Relaxed structures from a DFT study of Si on Ga's site at the Ga core of the 90° Shockley partial in GaAs (F-43m)

They can include metastable forms and reference structures, such as a clean host or a free molecule. Learned potentials proposed many of the starting structures, and made any amorphous part.

The defect in the dipole's cell (As288Ga287Si, charge -1), relaxed in r2SCAN:
576
Lattice="19.6274 -19.6999 0.0151 21.968 19.6999 -0.0305 0 0 16.0337" pbc="T T T"
As 20.429 -16.831 0.028
Ga 22.712 -15.999 0.025
As 15.674 -13.542 0.028
As 22.615 -13.545 0.015
Ga 17.991 -12.718 0.026
Ga 24.892 -12.686 0.005
As 10.983 -10.263 0.033
As 17.965 -10.254 0.017
Ga 13.313 -9.424 0.01
Ga 20.282 -9.437 0.011
As 20.319 -6.978 0.008
Ga 29.465 -6.25 0.003
Ga 22.636 -6.154 0
Ga 8.604 -6.12 0.028
Ga 15.703 -6.143 0.006
As 8.513 -3.654 0.028
As 15.832 -3.685 0
As 22.758 -3.695 -0.004
As 36.186 -3.735 0.03
Ga 3.812 -2.869 0.027
Ga 18.193 -2.868 0.001
As 18.536 -0.423 0.003
As 38.164 -0.43 0.01
Ga 1.126 0.412 0.035
As 35.43 2.807 0.026
As 21.148 2.871 -0.008
As 14.37 2.997 -0.002
Ga 23.485 3.702 -0.012
Ga 37.732 3.691 0.015
Ga 16.655 3.76 -0.003
As 30.606 6.095 0.025
As 16.714 6.192 0.001
As 23.59 6.159 -0.006
Ga 32.947 6.939 0.018
Ga 19.01 7.002 -0.007
Ga 25.924 6.969 -0.002
As 19.023 9.447 0
As 25.954 9.434 0
Ga 14.429 10.225 0.015
Ga 21.323 10.269 -0.006
Ga 28.281 10.255 0.013
As 21.281 12.721 -0.004
As 28.254 12.725 0.002
Ga 16.664 13.523 0.005
Ga 23.584 13.542 -0.005
As 23.478 15.997 -0.008
Ga 18.821 16.816 0.002
Ga 31.741 -3.003 0.104
As 3.476 -0.415 0.083
Ga 35.8 0.328 0.087
Ga 7.891 0.427 0.054
Ga 30.602 3.603 0.064
As 14.393 12.658 0.05
Ga 13.914 0.614 0.27
As 32.215 -0.689 0.423
Ga 11.669 0.623 1.282
As 12.238 -3.559 1.85
Ga 12.175 -6.05 1.947
As 28.746 -0.484 1.94
Ga 24.33 0.417 1.93
As 10.975 2.928 1.894
Ga 8.706 7.008 1.939
As 16.976 -16.827 2.039
Ga 19.273 -15.994 2.034
As 19.167 -13.538 2.026
As 26.045 -13.502 1.991
Ga 14.467 -12.755 2.035
Ga 21.468 -12.718 2.019
As 14.466 -10.266 2.022
As 21.434 -10.263 2.013
As 28.311 -10.263 1.978
Ga 30.621 -9.496 1.993
Ga 9.82 -9.398 2.037
Ga 16.798 -9.436 2.024
Ga 23.733 -9.435 2.008
As 30.612 -7.075 1.991
As 16.837 -6.965 2.026
As 23.759 -6.986 2.004
As 9.83 -6.9 2.026
Ga 19.174 -6.153 2.015
Ga 26.064 -6.18 1.993
As 5.032 -3.671 2.037
As 19.302 -3.692 2.018
As 26.151 -3.728 1.991
Ga 21.642 -2.858 1.999
Ga 28.456 -2.938 1.983
Ga 14.685 -2.81 1.982
Ga 35.093 -2.83 2.043
As 21.966 -0.411 1.987
Ga 17.503 0.416 2.031
Ga 39.296 0.414 2.001
As 4.235 2.869 2.012
As 17.721 2.872 2.001
As 24.643 2.866 1.982
Ga 34.181 3.531 2.044
Ga 20.027 3.704 1.999
Ga 27.024 3.654 1.986
Ga 6.479 3.762 1.98
Ga 13.216 3.83 1.969
As 27.096 6.13 1.996
As 34.107 6.051 2.016
As 13.275 6.244 1.997
As 20.132 6.159 1.998
Ga 29.447 6.931 2.036
Ga 15.58 6.999 2.005
Ga 22.444 6.988 1.998
As 15.582 9.431 2.014
As 22.476 9.446 2
As 29.466 9.425 2.017
Ga 17.871 10.261 2.003
Ga 24.792 10.27 2.002
As 17.827 12.706 2.003
As 24.764 12.731 2.002
Ga 20.114 13.534 2.001
Ga 27.082 13.566 2.009
As 20.005 15.98 1.995
Ga 22.284 16.815 1.994
As 21.991 19.272 1.997
Ga 32.886 -6.228 2.083
As 32.855 -3.805 2.128
Ga 7.349 -2.796 2.077
As 15.214 -0.402 2.068
As 34.643 -0.443 2.077
Ga 4.666 0.424 2.074
As 31.728 2.729 2.093
As 7.061 -0.338 2.206
Ga 31.058 0.322 2.264
As 11.743 -0.363 3.614
Ga 11.181 -2.751 3.914
Ga 27.644 0.386 3.905
Ga 35.963 0.38 3.907
Ga 9.855 3.809 3.926
As 9.852 6.237 3.936
As 20.437 -16.828 4.038
Ga 22.723 -15.997 4.035
As 15.689 -13.534 4.035
As 22.619 -13.545 4.022
Ga 18.003 -12.713 4.029
Ga 24.906 -12.718 4.012
As 10.982 -10.266 4.035
As 17.973 -10.254 4.024
As 24.866 -10.274 4.007
Ga 27.163 -9.476 3.987
Ga 13.301 -9.389 4.014
Ga 20.288 -9.438 4.018
As 20.323 -6.981 4.015
As 27.161 -7.045 3.993
As 13.32 -6.894 3.989
Ga 29.47 -6.32 3.99
Ga 22.636 -6.154 4.007
Ga 15.676 -6.109 4.027
Ga 8.671 -6.009 4.036
As 29.472 -3.911 3.971
As 22.752 -3.7 4.003
As 36.24 -3.739 4.014
As 15.772 -3.641 4.035
As 8.699 -3.499 4.042
Ga 3.788 -2.88 4.031
Ga 25.07 -2.88 3.993
Ga 18.156 -2.847 4.018
As 3.467 -0.423 4.028
As 25.337 -0.428 3.977
As 38.29 -0.428 4.045
Ga 1.144 0.417 4.017
Ga 14.043 0.4 4.044
Ga 20.861 0.423 4.019
As 28.158 2.814 4.011
As 35.461 2.829 4.041
As 14.288 2.872 3.953
As 21.156 2.873 3.999
As 7.575 2.999 3.997
Ga 16.585 3.692 3.997
Ga 23.494 3.7 3.988
Ga 37.757 3.704 4.011
As 16.685 6.145 4.004
As 23.6 6.163 3.996
Ga 32.947 6.934 4.015
Ga 12.143 7.028 3.999
Ga 18.986 6.972 4.001
Ga 25.934 6.982 3.995
As 19.012 9.424 4.002
As 12.136 9.451 4
As 25.973 9.454 4.001
Ga 14.441 10.227 4.021
Ga 21.312 10.256 4.005
Ga 28.304 10.294 4.011
As 14.422 12.654 4.042
As 21.273 12.709 4.005
As 28.307 12.781 4.006
Ga 16.691 13.521 4.014
Ga 23.574 13.532 4.005
As 23.462 15.986 4.001
Ga 18.874 16.817 4.012
Ga 31.7 -3.035 4.148
As 18.51 -0.404 4.079
Ga 30.598 3.57 4.09
As 30.606 6.073 4.06
Ga 8.074 0.613 4.304
As 31.226 -0.633 4.629
Ga 10.315 0.609 5.324
As 28.911 -0.61 5.736
As 34.891 -0.452 5.931
As 10.949 2.928 5.899
Ga 19.279 -15.994 6.048
As 19.169 -13.536 6.037
As 26.047 -13.501 6.028
Ga 14.508 -12.701 6.033
Ga 21.472 -12.719 6.03
As 21.435 -10.263 6.023
As 28.314 -10.253 5.993
As 14.481 -10.227 6.019
Ga 30.616 -9.468 6.017
Ga 9.818 -9.399 6.036
Ga 16.812 -9.422 6.024
Ga 23.736 -9.439 6.011
As 16.848 -6.961 6.018
As 23.76 -6.99 6.01
As 30.613 -7.042 6.017
As 9.827 -6.904 6.037
Ga 19.181 -6.15 6.017
Ga 26.068 -6.196 6
Ga 12.17 -6.051 6.014
As 26.144 -3.751 5.997
As 5.002 -3.703 6.028
As 19.306 -3.695 6.011
As 12.223 -3.561 6.008
Ga 28.449 -3.003 5.953
Ga 21.643 -2.863 6.006
Ga 35.106 -2.915 6.01
Ga 7.305 -2.817 6.025
As 21.963 -0.416 6.016
Ga 24.283 0.435 5.989
Ga 39.378 0.429 6.028
As 4.234 2.876 6.026
As 17.694 2.868 6.007
As 24.623 2.879 6
Ga 13.238 3.724 5.965
Ga 20.016 3.692 6
Ga 26.99 3.691 5.985
Ga 34.264 3.683 6.037
Ga 6.493 3.761 6.024
As 13.264 6.169 5.985
As 20.125 6.152 6.005
As 27.082 6.155 6.006
As 34.158 6.151 6.024
Ga 8.71 7.012 5.955
Ga 15.561 6.975 6.007
Ga 22.44 6.976 6
Ga 29.432 6.958 6.033
As 15.578 9.414 6.02
As 22.471 9.434 6.007
As 29.46 9.441 6.02
Ga 17.873 10.239 6.008
Ga 24.788 10.254 6.006
As 17.841 12.681 6.006
As 24.753 12.713 6.007
Ga 20.125 13.529 6.016
Ga 27.067 13.542 6.005
As 20.026 15.979 6.016
Ga 22.306 16.821 6.018
As 22.078 19.286 6.036
As 16.98 -16.823 6.053
Ga 32.911 -6.263 6.063
As 32.884 -3.835 6.109
Ga 14.632 -2.779 6.059
As 6.757 -0.405 6.105
Ga 4.478 0.414 6.072
Ga 17.31 0.426 6.073
As 31.934 2.804 6.113
As 14.909 -0.327 6.203
Ga 32.628 0.413 6.336
As 10.206 -0.381 7.638
Ga 27.882 0.404 7.839
Ga 10.813 -2.77 7.916
As 25.482 -0.422 7.922
Ga 35.941 0.373 7.936
Ga 9.867 3.787 7.906
Ga 22.727 -15.994 8.043
As 15.681 -13.532 8.042
As 22.629 -13.537 8.034
Ga 17.999 -12.711 8.04
Ga 24.909 -12.678 8.022
As 10.98 -10.252 8.046
As 17.968 -10.249 8.032
As 24.883 -10.236 8.017
Ga 13.309 -9.409 8.028
Ga 20.287 -9.433 8.026
Ga 27.187 -9.433 7.999
As 20.322 -6.974 8.023
As 27.207 -6.989 8.006
As 13.346 -6.928 8.005
Ga 22.64 -6.151 8.014
Ga 29.514 -6.195 8.016
Ga 8.595 -6.118 8.042
Ga 15.697 -6.137 8.024
As 36.233 -3.783 8.01
As 8.507 -3.659 8.043
As 15.82 -3.679 8.017
As 22.761 -3.693 8.009
As 29.571 -3.742 7.999
Ga 18.181 -2.865 8.019
Ga 25.083 -2.863 7.99
As 18.51 -0.419 8.024
As 38.255 -0.433 8.013
Ga 20.838 0.425 8.002
As 28.193 2.847 7.962
As 35.454 2.82 8.039
As 7.633 2.879 8
As 21.141 2.874 8.009
As 14.36 3.001 8.005
Ga 23.479 3.705 8.002
Ga 37.761 3.705 8.03
Ga 16.645 3.757 8.012
As 30.608 6.096 8.032
As 9.845 6.214 7.953
As 16.713 6.191 8.013
As 23.585 6.161 8.011
Ga 12.144 6.992 7.982
Ga 19.009 7 8.011
Ga 25.92 6.97 8.014
Ga 32.943 6.953 8.022
As 12.138 9.418 7.991
As 19.024 9.445 8.017
As 25.95 9.433 8.017
Ga 14.436 10.217 8.026
Ga 21.325 10.264 8.015
Ga 28.277 10.255 8.025
As 21.287 12.716 8.021
As 28.249 12.722 8.017
Ga 16.694 13.48 8.008
Ga 23.589 13.539 8.018
As 23.487 15.993 8.022
Ga 18.858 16.802 8.016
As 20.444 -16.825 8.057
Ga 3.821 -2.871 8.052
As 3.504 -0.416 8.138
Ga 1.17 0.42 8.1
Ga 7.92 0.401 8.078
Ga 30.608 3.602 8.061
As 14.409 12.65 8.058
Ga 31.889 -3.013 8.171
Ga 13.888 0.622 8.307
As 32.453 -0.624 8.642
Ga 11.629 0.645 9.321
As 34.699 -0.607 9.803
As 12.229 -3.536 9.889
As 28.762 -0.47 9.908
Ga 24.324 0.422 9.939
As 10.972 2.959 9.896
As 19.169 -13.534 10.042
As 26.05 -13.512 10.012
Ga 14.468 -12.75 10.046
Ga 21.471 -12.714 10.033
As 14.464 -10.263 10.035
As 21.438 -10.259 10.027
As 28.309 -10.26 10
Ga 30.619 -9.506 10.007
Ga 16.798 -9.436 10.038
Ga 23.739 -9.43 10.021
As 30.607 -7.083 10.008
As 16.837 -6.965 10.039
As 23.768 -6.98 10.016
As 9.829 -6.896 10.041
Ga 19.174 -6.153 10.028
Ga 26.075 -6.171 10.005
Ga 12.172 -6.035 9.979
As 19.301 -3.692 10.029
As 26.165 -3.717 9.995
Ga 35.107 -3.023 10.029
Ga 21.639 -2.858 10.009
Ga 28.473 -2.927 9.995
Ga 14.681 -2.812 10.006
As 21.963 -0.41 9.996
Ga 39.276 0.423 10.039
As 4.243 2.869 10.035
As 17.718 2.873 10.018
As 24.641 2.869 9.994
Ga 34.156 3.559 10.032
Ga 6.491 3.748 9.975
Ga 20.025 3.705 10.018
Ga 27.023 3.655 9.998
Ga 13.22 3.839 9.976
As 27.094 6.13 10.01
As 34.101 6.068 10.021
As 20.129 6.16 10.018
As 13.278 6.25 10.009
Ga 29.444 6.938 10.043
Ga 8.705 7.012 9.956
Ga 15.585 6.996 10.017
Ga 22.443 6.987 10.018
As 15.585 9.427 10.029
As 22.475 9.444 10.022
As 29.466 9.429 10.028
Ga 17.874 10.255 10.024
Ga 24.792 10.267 10.022
As 17.829 12.7 10.031
As 24.767 12.729 10.025
Ga 20.117 13.528 10.024
Ga 27.085 13.564 10.027
As 20.005 15.979 10.026
Ga 22.285 16.815 10.02
As 21.972 19.272 10.033
As 16.984 -16.82 10.058
Ga 19.284 -15.988 10.055
Ga 9.819 -9.393 10.053
Ga 32.896 -6.304 10.105
As 5.036 -3.672 10.062
Ga 7.354 -2.796 10.092
As 15.188 -0.401 10.101
Ga 4.687 0.427 10.122
Ga 17.488 0.417 10.061
As 31.706 2.761 10.116
As 32.859 -3.883 10.198
As 7.089 -0.334 10.249
Ga 31.033 0.367 10.346
As 11.707 -0.326 11.723
Ga 27.662 0.378 11.909
Ga 9.852 3.817 11.908
Ga 22.724 -15.993 12.05
As 15.671 -13.548 12.047
As 22.614 -13.543 12.039
Ga 17.991 -12.724 12.044
Ga 24.902 -12.719 12.024
As 17.967 -10.262 12.037
As 24.862 -10.275 12.022
Ga 27.158 -9.478 12.008
Ga 13.303 -9.394 12.03
Ga 20.284 -9.443 12.031
As 20.322 -6.985 12.026
As 27.154 -7.048 12.01
As 13.325 -6.9 12.006
Ga 29.465 -6.332 12.01
Ga 22.636 -6.155 12.018
Ga 15.682 -6.115 12.044
As 29.454 -3.921 11.985
As 22.752 -3.7 12.009
As 15.782 -3.647 12.049
Ga 18.165 -2.851 12.034
Ga 25.068 -2.878 11.995
Ga 11.151 -2.758 11.956
As 25.346 -0.426 11.977
As 38.074 -0.431 11.979
Ga 1.119 0.416 12.047
Ga 20.872 0.422 12.035
Ga 35.675 0.393 11.997
As 28.154 2.814 12.025
As 35.41 2.847 12.03
As 14.293 2.881 11.963
As 21.159 2.873 12.015
As 7.581 3.007 12.021
Ga 16.596 3.695 12.017
Ga 23.498 3.698 12.006
Ga 37.744 3.688 12.02
As 16.684 6.147 12.023
As 9.853 6.237 11.958
As 23.602 6.161 12.014
Ga 32.943 6.935 12.033
Ga 12.146 7.021 12.012
Ga 18.986 6.974 12.023
Ga 25.937 6.978 12.014
As 12.132 9.442 12.017
As 19.009 9.426 12.028
As 25.974 9.45 12.02
Ga 14.443 10.2 12.042
Ga 21.311 10.255 12.026
Ga 28.306 10.289 12.028
As 21.27 12.709 12.03
As 28.308 12.776 12.025
Ga 16.679 13.505 12.042
Ga 23.572 13.531 12.025
As 23.458 15.985 12.025
Ga 18.835 16.817 12.023
As 20.439 -16.827 12.058
As 10.982 -10.266 12.05
Ga 8.673 -6.025 12.055
As 36.211 -3.748 12.075
As 8.69 -3.512 12.062
Ga 3.786 -2.881 12.051
As 3.448 -0.425 12.05
As 18.521 -0.407 12.093
Ga 14.052 0.42 12.09
Ga 30.575 3.609 12.114
As 30.596 6.097 12.072
As 14.419 12.621 12.076
Ga 31.675 -3.05 12.188
Ga 8.074 0.64 12.355
As 31.147 -0.646 12.608
Si 10.328 0.645 13.391
As 28.87 -0.642 13.762
As 10.93 2.907 13.898
As 26.039 -13.497 14.043
Ga 21.458 -12.726 14.045
As 21.424 -10.271 14.039
As 28.306 -10.265 14.012
As 14.482 -10.238 14.033
Ga 30.609 -9.483 14.034
Ga 16.812 -9.429 14.041
Ga 23.724 -9.447 14.025
As 30.594 -7.063 14.038
As 16.853 -6.968 14.033
As 23.746 -6.998 14.024
Ga 19.186 -6.155 14.032
Ga 26.051 -6.207 14.016
Ga 12.177 -6.071 14.031
As 26.11 -3.762 14.007
As 5.002 -3.706 14.045
As 19.315 -3.699 14.025
As 12.243 -3.577 14.012
Ga 28.413 -3.041 13.974
Ga 21.652 -2.865 14.02
Ga 7.307 -2.831 14.043
As 21.983 -0.419 14.028
As 34.715 -0.448 14.042
Ga 24.308 0.428 14.006
Ga 39.215 0.408 14.016
As 4.232 2.88 14.041
As 17.703 2.869 14.026
As 24.628 2.875 14.017
Ga 13.263 3.699 13.989
Ga 20.024 3.692 14.018
Ga 26.992 3.683 14.009
Ga 6.485 3.771 14.045
As 13.249 6.149 14.005
As 27.085 6.149 14.025
As 34.152 6.143 14.039
As 20.128 6.151 14.023
Ga 8.704 7.004 13.976
Ga 15.554 6.959 14.03
Ga 22.444 6.976 14.019
As 15.57 9.401 14.048
As 22.473 9.434 14.025
As 29.46 9.442 14.04
Ga 17.861 10.242 14.032
Ga 24.79 10.252 14.024
As 17.822 12.69 14.043
As 24.755 12.712 14.024
Ga 20.106 13.537 14.03
Ga 27.07 13.538 14.023
As 19.996 15.992 14.032
Ga 22.279 16.825 14.027
As 21.964 19.284 14.017
As 16.951 -16.829 14.062
Ga 19.26 -16.004 14.058
As 19.154 -13.546 14.052
Ga 14.502 -12.711 14.053
Ga 9.821 -9.408 14.058
As 9.831 -6.911 14.057
Ga 32.89 -6.282 14.083
As 32.835 -3.866 14.139
Ga 35.035 -2.899 14.065
Ga 14.655 -2.785 14.074
As 6.763 -0.412 14.117
Ga 4.476 0.421 14.073
Ga 17.338 0.424 14.09
As 31.889 2.839 14.118
Ga 34.229 3.672 14.072
Ga 29.431 6.96 14.06
As 14.941 -0.334 14.22
Ga 32.386 0.429 14.37
As 10.193 -0.368 15.598
Ga 10.831 -2.801 15.899
As 25.496 -0.428 15.95
Ga 27.902 0.392 15.888
As 24.862 -10.25 16.033
Ga 27.164 -9.459 16.016
As 27.167 -7.026 16.023
As 13.355 -6.946 16.017
As 29.479 -3.827 16.013
Ga 25.081 -2.868 16.016
Ga 20.86 0.422 16.016
As 28.193 2.84 15.988
As 7.613 2.893 16.025
Ga 9.857 3.761 15.958
As 9.847 6.194 15.966
Ga 12.142 6.986 16.007
As 12.134 9.413 16.01
